Relaxed structures from a DFT study of AlH(CH3)2Cl adsorbed on Al/Rh-terminated RhAl(110)

They can include metastable forms and reference structures, such as a clean host or a free molecule. Learned potentials proposed many of the starting structures, and made any amorphous part.

A slab (Al33C2ClH7Rh32), relaxed in rev-vdW-DF2 with the first 32 atoms held:
75
Lattice="10.3569 0 0 -3.4523 9.7646 0 0 0 25" pbc="T T F"
Rh 0.863 1.221 6
Al 3.452 1.221 6
Rh 6.042 1.221 6
Al 8.631 1.221 6
Al 0 3.662 6
Rh 2.589 3.662 6
Al 5.178 3.662 6
Rh 7.768 3.662 6
Rh -0.863 6.103 6
Al 1.726 6.103 6
Rh 4.315 6.103 6
Al 6.905 6.103 6
Al -1.726 8.544 6
Rh 0.863 8.544 6
Al 3.452 8.544 6
Rh 6.042 8.544 6
Al 0 0 8.114
Rh 2.589 0 8.114
Al 5.178 0 8.114
Rh 7.768 0 8.114
Rh -0.863 2.441 8.114
Al 1.726 2.441 8.114
Rh 4.315 2.441 8.114
Al 6.905 2.441 8.114
Al -1.726 4.882 8.114
Rh 0.863 4.882 8.114
Al 3.452 4.882 8.114
Rh 6.042 4.882 8.114
Rh -2.589 7.324 8.114
Al 0 7.324 8.114
Rh 2.589 7.324 8.114
Al 5.179 7.324 8.114
Rh 0.844 1.243 10.201
Al 3.45 1.211 10.228
Rh 6.062 1.212 10.217
Rh 7.799 3.634 10.237
Rh 2.58 3.666 10.18
Al 5.17 3.668 10.231
Rh -0.866 6.1 10.18
Al 1.722 6.11 10.241
Rh 4.301 6.111 10.175
Al 6.906 6.11 10.232
Al -1.723 8.538 10.231
Rh 0.873 8.537 10.172
Rh 6.02 8.559 10.192
Al 8.642 1.224 10.307
Al 0.001 3.671 10.256
Al 3.455 8.548 10.263
Rh 4.254 2.447 12.223
Rh 0.861 4.913 12.24
Rh 6.009 4.935 12.216
Rh 7.765 7.327 12.243
Rh -0.87 9.745 12.225
Rh 2.581 7.325 12.256
Al 1.714 2.414 12.399
Al 6.83 2.482 12.353
Al 3.428 4.895 12.406
Al 8.616 4.922 12.415
Al 5.187 7.322 12.411
Al -3.415 9.734 12.37
Al 1.685 9.752 12.373
Rh 4.34 9.762 12.357
Rh -0.836 2.499 12.471
Al -0.014 7.326 12.462
H 6.531 2.593 14.061
H 1.475 2.2 14.397
C 0.373 2.417 14.387
Al 8.177 2.258 14.603
Cl 7.849 0.052 14.922
H 0.288 3.362 14.938
H 0.045 1.581 15.036
H 8.501 4.333 16.086
C 8.265 3.274 16.276
H 7.286 3.236 16.776
H 9.017 2.878 16.975

A slab (Al33C2ClH7Rh32), relaxed in rev-vdW-DF2 with the first 32 atoms held:
75
Lattice="10.3569 0 0 -3.4523 9.7646 0 0 0 25" pbc="T T F"
Rh 0.863 1.221 6
Al 3.452 1.221 6
Rh 6.042 1.221 6
Al 8.631 1.221 6
Al 0 3.662 6
Rh 2.589 3.662 6
Al 5.178 3.662 6
Rh 7.768 3.662 6
Rh -0.863 6.103 6
Al 1.726 6.103 6
Rh 4.315 6.103 6
Al 6.905 6.103 6
Al -1.726 8.544 6
Rh 0.863 8.544 6
Al 3.452 8.544 6
Rh 6.042 8.544 6
Al 0 0 8.114
Rh 2.589 0 8.114
Al 5.178 0 8.114
Rh 7.768 0 8.114
Rh -0.863 2.441 8.114
Al 1.726 2.441 8.114
Rh 4.315 2.441 8.114
Al 6.905 2.441 8.114
Al -1.726 4.882 8.114
Rh 0.863 4.882 8.114
Al 3.452 4.882 8.114
Rh 6.042 4.882 8.114
Rh -2.589 7.324 8.114
Al 0 7.324 8.114
Rh 2.589 7.324 8.114
Al 5.179 7.324 8.114
Rh 0.857 1.223 10.182
Al 3.463 1.211 10.236
Rh 6.049 1.216 10.182
Al 8.624 1.216 10.236
Rh 2.558 3.68 10.205
Al 5.184 3.653 10.217
Rh 7.785 3.662 10.211
Rh -0.829 6.067 10.246
Rh 4.298 6.114 10.171
Al 6.904 6.107 10.242
Al -1.721 8.547 10.226
Rh 0.871 8.533 10.181
Rh 6.034 8.551 10.178
Al 0.002 3.663 10.269
Al 1.726 6.108 10.261
Al 3.457 8.555 10.253
Rh 4.339 2.439 12.231
Rh 5.973 4.89 12.219
Rh -2.609 7.385 12.231
Rh -0.849 9.744 12.241
Rh 7.789 0.036 12.264
Rh -0.823 2.438 12.319
Al 1.803 2.365 12.35
Rh 2.588 7.338 12.252
Al 5.19 0.017 12.435
Al 3.483 4.859 12.381
Al -0.035 7.337 12.408
Al 5.178 7.349 12.417
Al 0.012 0.023 12.501
Al 6.915 2.464 12.471
Rh 0.948 4.901 12.501
Al 8.357 5.042 12.703
H -0.518 4.02 12.848
Al 0.013 3.479 14.59
H 1.859 6.193 14.611
C 1.472 5.168 14.723
H 2.3 4.561 15.119
Cl 8.51 4.678 15.173
H 0.72 5.312 15.528
H 1.597 1.839 15.764
C 0.637 2.312 16.027
H -0.095 1.508 16.197
H 0.771 2.869 16.967

A slab (Al33C2ClH7Rh32), relaxed in rev-vdW-DF2 with the first 32 atoms held:
75
Lattice="10.3569 0 0 -3.4523 9.7646 0 0 0 25" pbc="T T F"
Rh 0.863 1.221 6
Al 3.452 1.221 6
Rh 6.042 1.221 6
Al 8.631 1.221 6
Al 0 3.662 6
Rh 2.589 3.662 6
Al 5.178 3.662 6
Rh 7.768 3.662 6
Rh -0.863 6.103 6
Al 1.726 6.103 6
Rh 4.315 6.103 6
Al 6.905 6.103 6
Al -1.726 8.544 6
Rh 0.863 8.544 6
Al 3.452 8.544 6
Rh 6.042 8.544 6
Al 0 0 8.114
Rh 2.589 0 8.114
Al 5.178 0 8.114
Rh 7.768 0 8.114
Rh -0.863 2.441 8.114
Al 1.726 2.441 8.114
Rh 4.315 2.441 8.114
Al 6.905 2.441 8.114
Al -1.726 4.882 8.114
Rh 0.863 4.882 8.114
Al 3.452 4.882 8.114
Rh 6.042 4.882 8.114
Rh -2.589 7.324 8.114
Al 0 7.324 8.114
Rh 2.589 7.324 8.114
Al 5.179 7.324 8.114
Rh 0.845 1.234 10.192
Al 3.458 1.218 10.235
Rh 6.061 1.208 10.189
Al 8.633 1.224 10.245
Rh 2.554 3.682 10.2
Al 5.167 3.661 10.229
Rh 7.794 3.656 10.212
Rh -0.837 6.07 10.217
Al 1.734 6.115 10.241
Rh 4.305 6.112 10.18
Al 6.905 6.104 10.233
Al -1.714 8.537 10.23
Rh 0.877 8.536 10.184
Rh 6.025 8.557 10.187
Al -0.014 3.645 10.284
Al 3.455 8.547 10.273
Rh 4.317 2.434 12.234
Rh 6.012 4.889 12.224
Rh -2.586 7.329 12.221
Rh -0.835 9.748 12.239
Rh 7.813 0.053 12.309
Rh 2.587 7.31 12.267
Al 5.186 0.007 12.425
Al 1.766 2.386 12.386
Al 6.851 2.495 12.364
Al 3.466 4.848 12.434
Rh 0.887 4.877 12.394
Al -0.019 7.325 12.413
Al 5.184 7.33 12.398
Al -3.365 9.732 12.379
Rh 9.466 2.359 12.462
Al 8.557 4.904 12.548
H 1.071 5.318 13.972
H 8.048 0.445 14.272
C 8.72 1.369 14.331
Al 0.013 3.712 14.454
H 9.562 1.01 14.94
H 8.115 2.063 14.935
Cl 8.554 4.931 15.084
H 1.705 2.286 15.777
C 0.921 3.014 16.041
H 1.404 3.84 16.586
H 0.218 2.525 16.733

A slab (Al33C2ClH7Rh32), relaxed in rev-vdW-DF2 with the first 32 atoms held:
75
Lattice="10.3569 0 0 -3.4523 9.7646 0 0 0 25" pbc="T T F"
Rh 0.863 1.221 6
Al 3.452 1.221 6
Rh 6.042 1.221 6
Al 8.631 1.221 6
Al 0 3.662 6
Rh 2.589 3.662 6
Al 5.178 3.662 6
Rh 7.768 3.662 6
Rh -0.863 6.103 6
Al 1.726 6.103 6
Rh 4.315 6.103 6
Al 6.905 6.103 6
Al -1.726 8.544 6
Rh 0.863 8.544 6
Al 3.452 8.544 6
Rh 6.042 8.544 6
Al 0 0 8.114
Rh 2.589 0 8.114
Al 5.178 0 8.114
Rh 7.768 0 8.114
Rh -0.863 2.441 8.114
Al 1.726 2.441 8.114
Rh 4.315 2.441 8.114
Al 6.905 2.441 8.114
Al -1.726 4.882 8.114
Rh 0.863 4.882 8.114
Al 3.452 4.882 8.114
Rh 6.042 4.882 8.114
Rh -2.589 7.324 8.114
Al 0 7.324 8.114
Rh 2.589 7.324 8.114
Al 5.179 7.324 8.114
Rh 0.854 1.226 10.182
Al 3.444 1.222 10.229
Rh 6.05 1.213 10.179
Al -0.009 3.648 10.238
Rh 2.572 3.688 10.213
Al 5.177 3.662 10.234
Rh 7.773 3.657 10.18
Rh -0.831 6.084 10.198
Rh 4.279 6.117 10.221
Al 6.912 6.108 10.23
Al -1.731 8.545 10.237
Rh 0.888 8.527 10.198
Rh 6.03 8.549 10.182
Al 8.632 1.222 10.258
Al 1.737 6.115 10.286
Al 3.453 8.544 10.259
Rh 2.573 0.01 12.238
Rh 4.315 2.425 12.22
Rh 6.066 4.886 12.221
Rh 7.759 7.332 12.24
Rh -0.863 2.456 12.263
Rh 4.307 9.76 12.259
Al 0 0.003 12.443
Al 5.128 0.02 12.38
Al 1.737 2.432 12.406
Al 6.906 2.444 12.408
Rh 0.817 4.877 12.376
Al 8.612 4.909 12.44
Al 5.209 7.303 12.383
Al -0.051 7.363 12.389
Al 3.515 4.849 12.527
Rh 2.599 7.369 12.477
H 0.772 4.227 13.876
Al 1.724 6.013 14.471
H 3.716 8.819 14.51
C 2.917 8.058 14.6
Cl 3.516 4.681 15.024
H 2.06 8.569 15.062
H 3.345 7.349 15.334
H -0.144 7.132 15.836
C 0.608 6.352 16.043
H 0.062 5.437 16.32
H 1.198 6.674 16.914
